Relaxed structures from a DFT study of interstitial B at the coincidence interface of Si-terminated NiSi2(111) with Ti-terminated TiN(111)

They can include metastable forms and reference structures, such as a clean host or a free molecule. Learned potentials proposed many of the starting structures, and made any amorphous part.

A slab (BN36Ni35Si70Ti48, net moment 5.2 μB), relaxed in r2SCAN with the first 45 atoms held:
190
Lattice="9.52 3.2978 0 -7.616 6.5957 0 0 0 36.29" pbc="T T F"
N 3.157 1.159 12.534
N 0.295 1.735 12.628
N 5.086 3.35 12.628
N -3.527 4.989 12.628
N -2.555 2.259 12.672
N 7.907 2.807 12.701
N 2.234 3.922 12.666
N -0.645 4.449 12.701
N -6.39 5.574 12.666
N 4.113 6.116 12.701
N 1.253 6.656 12.745
N -1.605 7.173 12.666
Ti 4.711 1.685 13.67
Ti 1.925 2.243 13.67
Ti -4.781 6.147 13.67
Ti -0.062 0.108 13.814
Ti 3.856 4.473 13.814
Ti -1.939 5.492 13.814
Ti -0.971 2.774 13.925
Ti -3.793 3.373 13.925
Ti 6.619 3.927 13.925
Ti 0.979 4.978 13.91
Ti 2.844 7.257 13.91
Ti -0.063 7.733 13.91
Si 1.121 2.339 15.942
Si 5.196 2.333 15.942
Si -4.462 5.402 15.942
Si 2.997 5.608 15.928
Si -0.526 5.669 15.928
Si 1.288 8.69 15.928
Si -2.555 2.259 15.977
Ni 3.157 1.159 16.403
Ni -0.691 1.114 16.601
Ni -2.496 4.445 16.601
Ni 5.042 4.515 16.601
Ni 1.219 4.474 16.86
Ni 3.159 7.717 16.86
Ni -0.619 7.776 16.86
Si -0.662 3.339 17.449
Si 3.169 3.348 17.356
Si 6.954 3.377 17.449
Si -6.36 6.671 17.356
Si -2.569 6.651 17.356
Si 5.083 6.656 17.449
Si 1.253 6.656 17.575
B 7.914 2.808 5.123
Ti -0.048 0.05 6.478
Ti 4.767 1.719 6.484
Ti 1.886 2.252 6.502
Ti -0.976 2.79 6.487
Ti -3.829 3.348 6.504
Ti 6.67 3.892 6.478
Ti 3.801 4.47 6.505
Ti 0.923 5.012 6.507
Ti -1.907 5.553 6.504
Ti -4.781 6.113 6.502
Ti 2.824 7.217 6.489
Ti -0.01 7.785 6.48
N 3.479 2.813 7.643
N -3.184 6.655 7.644
N 1.581 0.614 7.655
N -1.29 1.156 7.678
N 6.332 2.258 7.674
N 0.619 3.355 7.651
N -2.235 3.902 7.654
N -5.099 4.461 7.651
N 5.367 5.021 7.668
N 2.52 5.565 7.653
N -0.333 6.089 7.666
N 1.564 8.305 7.676
Ti 3.168 1.164 8.858
Ti 0.309 1.711 8.884
Ti -2.566 2.262 8.898
Ti 7.914 2.805 8.916
Ti 5.061 3.369 8.884
Ti 2.209 3.915 8.876
Ti -0.65 4.445 8.892
Ti -3.509 5.003 8.875
Ti -6.364 5.566 8.884
Ti 4.098 6.118 8.892
Ti 1.246 6.647 8.904
Ti -1.596 7.188 8.884
N 4.76 1.713 10.135
N 1.883 2.268 10.136
N -4.778 6.097 10.136
N -0.033 0.054 10.162
N -0.971 2.8 10.166
N -3.824 3.36 10.167
N 6.643 3.912 10.172
N 3.793 4.48 10.158
N 0.942 5.011 10.171
N -1.905 5.54 10.158
N 2.826 7.213 10.169
N -0.015 7.742 10.175
Ti 1.558 0.603 11.381
Ti 6.358 2.259 11.439
Ti 3.474 2.821 11.38
Ti 0.604 3.382 11.439
Ti -5.107 4.432 11.44
Ti -3.178 6.649 11.381
Ti -1.287 1.156 11.45
Ti -2.233 3.909 11.451
Ti 5.376 5.01 11.451
Ti 2.516 5.564 11.474
Ti -0.323 6.109 11.474
Ti 1.567 8.294 11.472
Si 3.158 1.159 18.836
Si -0.653 1.153 18.946
Si -2.546 4.459 18.946
Si 5.057 4.465 18.946
Si 1.252 4.466 19.095
Si -0.642 7.753 19.095
Si 3.151 7.751 19.095
Ni 3.187 3.333 19.738
Ni -2.591 6.642 19.739
Ni -6.356 6.695 19.739
Ni -0.674 3.335 19.787
Ni 6.956 3.389 19.787
Ni 5.092 6.649 19.787
Ni 1.253 6.656 19.906
Si 5.064 2.244 20.545
Si 1.264 2.269 20.545
Si -4.473 5.562 20.546
Si -2.555 2.259 20.596
Si -0.678 5.545 20.561
Si 3.18 5.539 20.561
Si 1.257 8.883 20.562
Si -0.661 3.346 22.116
Si 3.172 3.345 22.085
Si 6.959 3.374 22.117
Si -6.358 6.678 22.086
Si -2.574 6.651 22.086
Si 5.077 6.655 22.117
Si 1.253 6.657 22.182
Ni 5.068 2.248 22.885
Ni -2.556 2.26 22.932
Ni 1.259 2.273 22.885
Ni -0.675 5.549 22.891
Ni 3.176 5.542 22.891
Ni -4.474 5.558 22.885
Ni 1.256 8.881 22.892
Si -0.645 1.173 23.688
Si 3.154 1.161 23.671
Si 5.065 4.445 23.688
Si -2.573 4.46 23.689
Si 1.249 4.463 23.671
Si -0.649 7.755 23.671
Si 3.151 7.753 23.671
Si -2.558 2.26 25.246
Si 1.253 2.263 25.22
Si 5.06 2.257 25.22
Si -4.465 5.559 25.221
Si -0.662 5.556 25.226
Si 3.161 5.551 25.226
Si 1.252 8.865 25.227
Ni -0.647 1.166 26.017
Ni 3.154 1.161 26.001
Ni 5.059 4.45 26.017
Ni -2.565 4.462 26.017
Ni 1.248 4.461 26.001
Ni -0.651 7.756 26.001
Ni 3.153 7.753 26.001
Si -0.656 3.363 26.793
Si 3.151 3.357 26.79
Si 6.967 3.358 26.792
Si -6.363 6.655 26.79
Si -2.558 6.659 26.791
Si 1.25 6.656 26.788
Si 5.055 6.652 26.792
Si -0.648 1.159 28.379
Si 3.158 1.157 28.372
Si -2.557 4.456 28.38
Si 1.253 4.455 28.372
Si 5.062 4.451 28.379
Si -0.65 7.753 28.372
Si 3.157 7.751 28.372
Ni -0.651 3.358 29.076
Ni 3.155 3.354 29.073
Ni 6.967 3.355 29.074
Ni -6.361 6.652 29.073
Ni -2.555 6.656 29.074
Ni 1.253 6.653 29.072
Ni 5.059 6.652 29.075
Si -2.554 2.257 29.788
Si 1.253 2.256 29.789
Si 5.061 2.258 29.789
Si -4.458 5.554 29.789
Si -0.65 5.557 29.786
Si 3.156 5.553 29.785
Si 1.255 8.851 29.785

A slab (BN36Ni35Si70Ti48, net moment 5.3 μB), relaxed in r2SCAN with the first 45 atoms held:
190
Lattice="9.52 3.2978 0 -7.616 6.5957 0 0 0 36.29" pbc="T T F"
N 3.157 1.159 12.534
N 0.295 1.735 12.628
N 5.086 3.35 12.628
N -3.527 4.989 12.628
N -2.555 2.259 12.672
N 7.907 2.807 12.701
N 2.234 3.922 12.666
N -0.645 4.449 12.701
N -6.39 5.574 12.666
N 4.113 6.116 12.701
N 1.253 6.656 12.745
N -1.605 7.173 12.666
Ti 4.711 1.685 13.67
Ti 1.925 2.243 13.67
Ti -4.781 6.147 13.67
Ti -0.062 0.108 13.814
Ti 3.856 4.473 13.814
Ti -1.939 5.492 13.814
Ti -0.971 2.774 13.925
Ti -3.793 3.373 13.925
Ti 6.619 3.927 13.925
Ti 0.979 4.978 13.91
Ti 2.844 7.257 13.91
Ti -0.063 7.733 13.91
Si 1.121 2.339 15.942
Si 5.196 2.333 15.942
Si -4.462 5.402 15.942
Si 2.997 5.608 15.928
Si -0.526 5.669 15.928
Si 1.288 8.69 15.928
Si -2.555 2.259 15.977
Ni 3.157 1.159 16.403
Ni -0.691 1.114 16.601
Ni -2.496 4.445 16.601
Ni 5.042 4.515 16.601
Ni 1.219 4.474 16.86
Ni 3.159 7.717 16.86
Ni -0.619 7.776 16.86
Si -0.662 3.339 17.449
Si 3.169 3.348 17.356
Si 6.954 3.377 17.449
Si -6.36 6.671 17.356
Si -2.569 6.651 17.356
Si 5.083 6.656 17.449
Si 1.253 6.656 17.575
B 5.379 5.007 5.072
Ti -0.022 0.055 6.496
Ti 4.752 1.734 6.494
Ti 1.88 2.266 6.493
Ti -0.991 2.802 6.498
Ti -3.829 3.324 6.495
Ti 6.624 3.931 6.496
Ti 3.822 4.471 6.495
Ti 0.933 5.004 6.499
Ti -1.923 5.558 6.496
Ti -4.771 6.104 6.493
Ti 2.855 7.19 6.502
Ti -0.009 7.76 6.499
N 1.567 0.609 7.647
N -3.187 6.656 7.642
N -1.28 1.164 7.662
N 6.326 2.247 7.66
N 3.476 2.801 7.651
N 0.617 3.358 7.65
N -2.224 3.907 7.663
N -5.105 4.463 7.659
N 2.517 5.57 7.662
N -0.33 6.104 7.657
N 1.568 8.301 7.653
N 5.379 5.011 7.752
Ti 3.158 1.155 8.853
Ti 0.301 1.716 8.876
Ti -2.544 2.263 8.907
Ti 7.911 2.81 8.884
Ti 5.063 3.348 8.893
Ti 2.215 3.917 8.873
Ti -0.643 4.457 8.888
Ti -3.51 4.997 8.872
Ti -6.375 5.558 8.876
Ti 4.098 6.117 8.905
Ti 1.251 6.66 8.897
Ti -1.602 7.196 8.876
N 4.753 1.706 10.14
N 1.883 2.267 10.136
N -4.781 6.095 10.136
N -0.037 0.055 10.158
N -0.966 2.808 10.172
N -3.821 3.36 10.174
N 6.648 3.909 10.174
N 3.793 4.477 10.165
N 0.944 5.014 10.171
N -1.904 5.542 10.158
N 2.827 7.212 10.175
N -0.016 7.746 10.171
Ti 1.559 0.603 11.379
Ti 6.36 2.258 11.441
Ti 3.472 2.82 11.382
Ti 0.605 3.382 11.438
Ti -5.107 4.435 11.441
Ti -3.179 6.648 11.379
Ti -1.285 1.154 11.452
Ti -2.234 3.91 11.452
Ti 5.375 5.01 11.45
Ti 2.513 5.564 11.475
Ti -0.323 6.108 11.474
Ti 1.567 8.295 11.473
Si 3.158 1.159 18.836
Si -0.653 1.152 18.946
Si -2.546 4.458 18.946
Si 5.057 4.464 18.946
Si 1.253 4.465 19.095
Si 3.151 7.75 19.095
Si -0.642 7.752 19.095
Ni 3.188 3.332 19.738
Ni -2.59 6.641 19.739
Ni -6.356 6.693 19.74
Ni -0.673 3.333 19.787
Ni 6.957 3.388 19.788
Ni 5.093 6.647 19.787
Ni 1.253 6.655 19.906
Si 5.064 2.243 20.546
Si 1.265 2.268 20.546
Si -4.472 5.56 20.546
Si -2.555 2.258 20.597
Si -0.677 5.543 20.562
Si 3.18 5.537 20.562
Si 1.257 8.882 20.562
Si -0.659 3.344 22.117
Si 3.174 3.342 22.086
Si 6.96 3.372 22.118
Si -2.573 6.649 22.087
Si -6.357 6.675 22.087
Si 5.079 6.653 22.117
Si 1.254 6.655 22.182
Ni 5.069 2.245 22.886
Ni -2.555 2.258 22.933
Ni 1.26 2.271 22.886
Ni -0.674 5.546 22.892
Ni 3.177 5.539 22.892
Ni -4.473 5.555 22.886
Ni 1.257 8.878 22.892
Si -0.644 1.171 23.689
Si 3.156 1.158 23.672
Si 5.066 4.442 23.689
Si -2.571 4.458 23.689
Si 1.251 4.461 23.672
Si -0.648 7.752 23.672
Si 3.152 7.751 23.672
Si -2.556 2.257 25.247
Si 1.255 2.26 25.221
Si 5.062 2.253 25.22
Si 3.163 5.548 25.227
Si -4.464 5.556 25.221
Si -0.661 5.552 25.227
Si 1.254 8.861 25.227
Ni -0.645 1.163 26.017
Ni 3.156 1.157 26.002
Ni 5.062 4.446 26.018
Ni -2.564 4.459 26.018
Ni 1.25 4.458 26.002
Ni 3.155 7.75 26.001
Ni -0.649 7.753 26.002
Si -0.654 3.36 26.793
Si 3.153 3.353 26.791
Si 6.969 3.354 26.793
Si 5.057 6.649 26.794
Si -6.361 6.651 26.791
Si -2.556 6.656 26.792
Si 1.252 6.653 26.789
Si -0.645 1.155 28.38
Si 3.16 1.153 28.373
Si 5.064 4.448 28.38
Si -2.555 4.452 28.381
Si 1.255 4.451 28.373
Si -0.648 7.749 28.372
Si 3.16 7.748 28.372
Ni -0.649 3.354 29.076
Ni 3.157 3.351 29.074
Ni 6.97 3.351 29.076
Ni -6.358 6.648 29.074
Ni 1.255 6.649 29.073
Ni 5.061 6.648 29.076
Ni -2.552 6.653 29.075
Si -2.552 2.253 29.789
Si 1.255 2.252 29.789
Si 5.064 2.255 29.789
Si 3.158 5.55 29.787
Si -4.455 5.55 29.789
Si -0.648 5.553 29.786
Si 1.258 8.848 29.785

A slab (BN36Ni35Si70Ti48, net moment 5.6 μB), relaxed in r2SCAN with the first 45 atoms held:
190
Lattice="9.52 3.2978 0 -7.616 6.5957 0 0 0 36.29" pbc="T T F"
N 3.157 1.159 12.534
N 0.295 1.735 12.628
N 5.086 3.35 12.628
N -3.527 4.989 12.628
N -2.555 2.259 12.672
N 7.907 2.807 12.701
N 2.234 3.922 12.666
N -0.645 4.449 12.701
N -6.39 5.574 12.666
N 4.113 6.116 12.701
N 1.253 6.656 12.745
N -1.605 7.173 12.666
Ti 4.711 1.685 13.67
Ti 1.925 2.243 13.67
Ti -4.781 6.147 13.67
Ti -0.062 0.108 13.814
Ti 3.856 4.473 13.814
Ti -1.939 5.492 13.814
Ti -0.971 2.774 13.925
Ti -3.793 3.373 13.925
Ti 6.619 3.927 13.925
Ti 0.979 4.978 13.91
Ti 2.844 7.257 13.91
Ti -0.063 7.733 13.91
Si 1.121 2.339 15.942
Si 5.196 2.333 15.942
Si -4.462 5.402 15.942
Si 2.997 5.608 15.928
Si -0.526 5.669 15.928
Si 1.288 8.69 15.928
Si -2.555 2.259 15.977
Ni 3.157 1.159 16.403
Ni -0.691 1.114 16.601
Ni -2.496 4.445 16.601
Ni 5.042 4.515 16.601
Ni 1.219 4.474 16.86
Ni 3.159 7.717 16.86
Ni -0.619 7.776 16.86
Si -0.662 3.339 17.449
Si 3.169 3.348 17.356
Si 6.954 3.377 17.449
Si -6.36 6.671 17.356
Si -2.569 6.651 17.356
Si 5.083 6.656 17.449
Si 1.253 6.656 17.575
Si -1.594 7.201 4.604
Ti -0.015 0.05 6.503
Ti 4.753 1.706 6.487
Ti 1.89 2.273 6.501
Ti -0.984 2.81 6.503
Ti -3.811 3.353 6.503
Ti 6.645 3.889 6.492
Ti 3.784 4.454 6.503
Ti 0.917 5.024 6.492
Ti -1.917 5.562 6.491
Ti -4.756 6.11 6.488
Ti 2.836 7.216 6.507
Ti -0.02 7.754 6.495
N 1.571 0.611 7.646
N -1.291 1.154 7.657
N 6.33 2.257 7.669
N 3.465 2.822 7.658
N 0.617 3.363 7.652
N -2.238 3.891 7.67
N -5.092 4.461 7.653
N 5.378 5.007 7.657
N 2.519 5.564 7.656
N -0.33 6.103 7.672
N -3.188 6.653 7.662
N 1.58 8.308 7.669
Ti 3.154 1.169 8.864
Ti 0.298 1.713 8.879
Ti -2.557 2.254 8.891
Ti 7.923 2.803 8.898
Ti 5.056 3.36 8.886
Ti 2.205 3.919 8.878
Ti -0.653 4.45 8.898
Ti -3.506 4.995 8.886
Ti -6.365 5.56 8.878
Ti 4.108 6.11 8.891
Ti 1.259 6.663 8.908
Ti -1.6 7.199 8.879
N 4.752 1.712 10.14
N 1.879 2.268 10.137
N -4.776 6.098 10.136
N -0.035 0.054 10.159
N -0.971 2.804 10.168
N -3.822 3.356 10.168
N 6.645 3.906 10.167
N 3.794 4.48 10.159
N 0.939 5.016 10.17
N -1.905 5.541 10.162
N 2.833 7.21 10.172
N -0.012 7.747 10.174
Ti 1.559 0.602 11.381
Ti 6.358 2.258 11.439
Ti 3.473 2.822 11.383
Ti 0.605 3.382 11.439
Ti -5.108 4.434 11.439
Ti -3.177 6.649 11.38
Ti -1.287 1.156 11.451
Ti -2.234 3.907 11.453
Ti 5.376 5.01 11.451
Ti 2.514 5.564 11.473
Ti -0.324 6.109 11.472
Ti 1.568 8.295 11.476
Si 3.159 1.159 18.836
Si -0.653 1.152 18.946
Si -2.546 4.459 18.946
Si 5.057 4.464 18.946
Si 1.253 4.466 19.095
Si -0.642 7.753 19.095
Si 3.151 7.751 19.095
Ni 3.188 3.333 19.74
Ni -2.59 6.643 19.741
Ni -6.355 6.694 19.739
Ni -0.673 3.334 19.783
Ni 6.956 3.389 19.789
Ni 5.092 6.648 19.786
Ni 1.253 6.656 19.906
Si 5.065 2.244 20.546
Si 1.264 2.268 20.543
Si -4.472 5.561 20.544
Si -2.554 2.26 20.594
Si -0.677 5.544 20.559
Si 3.18 5.538 20.56
Si 1.258 8.883 20.561
Si -0.659 3.346 22.113
Si 3.173 3.344 22.087
Si 6.961 3.375 22.12
Si -6.356 6.676 22.085
Si -2.572 6.651 22.088
Si 5.077 6.654 22.116
Si 1.255 6.658 22.181
Ni 5.069 2.248 22.89
Ni -2.554 2.263 22.928
Ni 1.258 2.271 22.881
Ni -0.672 5.547 22.887
Ni 3.175 5.541 22.889
Ni -4.471 5.555 22.882
Ni 1.259 8.883 22.89
Si -0.645 1.175 23.687
Si 3.152 1.159 23.666
Si 5.066 4.449 23.684
Si -2.569 4.461 23.688
Si 1.25 4.461 23.67
Si -0.645 7.752 23.666
Si 3.153 7.753 23.669
Si -2.556 2.266 25.245
Si 1.25 2.261 25.218
Si 5.061 2.257 25.226
Si -4.465 5.555 25.22
Si -0.657 5.553 25.225
Si 3.161 5.553 25.226
Si 1.257 8.865 25.227
Ni -0.649 1.168 26.013
Ni 3.149 1.157 25.991
Ni -2.561 4.464 26.014
Ni 1.25 4.457 25.996
Ni 5.061 4.457 26.008
Ni -0.643 7.753 25.991
Ni 3.154 7.753 25.994
Si -0.654 3.364 26.8
Si 3.154 3.357 26.767
Si 6.968 3.357 26.769
Si -6.366 6.655 26.789
Si -2.558 6.661 26.769
Si 1.252 6.653 26.787
Si 5.058 6.655 26.792
Si -0.672 1.151 28.387
Si 3.166 1.166 28.386
Si 1.271 4.436 28.38
Si 5.065 4.437 28.395
Si -2.551 4.483 28.388
Si -0.662 7.756 28.386
Si 3.158 7.751 28.377
Ni 3.225 3.317 29.031
Ni 6.901 3.311 29.033
Ni -2.557 6.739 29.035
Ni -0.652 3.358 29.086
Ni 1.26 6.635 29.064
Ni -6.379 6.654 29.066
Ni 5.072 6.665 29.069
B 5.059 2.259 29.227
Si -2.564 2.225 29.793
Si 1.283 2.264 29.793
Si 3.175 5.525 29.785
Si -4.444 5.587 29.79
Si -0.675 5.581 29.791
Si 1.221 8.847 29.785
